Computed properties of CaZnGeSe4 (I-4)

CaZnGeSe4 was built from Cd2GeSe4 (I-42m; itself a constructed crystal) by replacing 50% of the Cd by Zn in an ordered pattern, then replacing Cd by Ca.

r2SCAN: meta-GGA DFT (our DFT code), gave the structure
HSE06: hybrid DFT (VASP), at the r2SCAN geometry
PBEsol: plane-wave DFT (our DFT code), relaxed for itself

Computing times, on virtual CPUs of a shared AMD EPYC server
Method | k-points | One run
r2SCAN (our DFT code) | 6×6×6 | 82 s on 1 CPU
PBEsol (our DFT code) | 6×6×6 | 46 s on 1 CPU
r2SCAN+D3(BJ)-ATM (our DFT code) | 6×6×6 | 56 s on 1 CPU
mTASK (VASP) | 6×6×6 | not given
DSH (our DFT code) | 4×4×4 | 82 s on 2 CPUs
HSE06 (VASP) | 4×4×4 | not given
One run is the wall time to compute the 7-atom cell from scratch, at fixed geometry with those k-points, plus any analysis of its bands, orbitals and charges, which differs between methods. One run of DSH (our DFT code) leaves out the run for its permittivity.

The cell's proportions changed by 39% as it relaxed. A machine-learned potential finds that this structure, once disturbed, distorts and gains at least 9 meV per atom.

Property | Method and value
Band gap (eV) | r2SCAN gives 2.26, HSE06 gives 2.88, PBEsol gives 1.64
Formation energy (eV/atom) | r2SCAN gives −0.960, PBEsol gives −0.792
Volume per atom (Å³) | r2SCAN gives 27.87, PBEsol gives 26.36
Mean static permittivity | r2SCAN gives 9.8, PBEsol gives 11.3
Bulk modulus (GPa) | PBEsol gives 21
Harmonic-mean electron mass (m_e) | r2SCAN gives 2.515, PBEsol gives 0.307

In r2SCAN the valence edge is mainly Se p; the conduction edge is mainly Se p and Ge s. mTASK in the program VASP disagrees on the harmonic-mean electron mass, giving 3.478 m_e.

At 0 K, r2SCAN finds no imaginary vibration at the zone centre, though the machine-learned potential PET-MAD-S 1.6 finds almost no stiffness against one strain.

Tetragonal, I-4 (No. 82), with a = 6.627 Å, c = 8.882 Å
Ge 2a (0, 0, 0)
Se 8g (0.299, 0.242, 0.392)
Zn 2d (1/2, 0, 1/4)
Ca 2c (0, 1/2, 1/4)

Ca has 4 Se at 2.91 Å; Zn has 4 Se at 2.44 Å; Ge has 4 Se at 2.37 Å.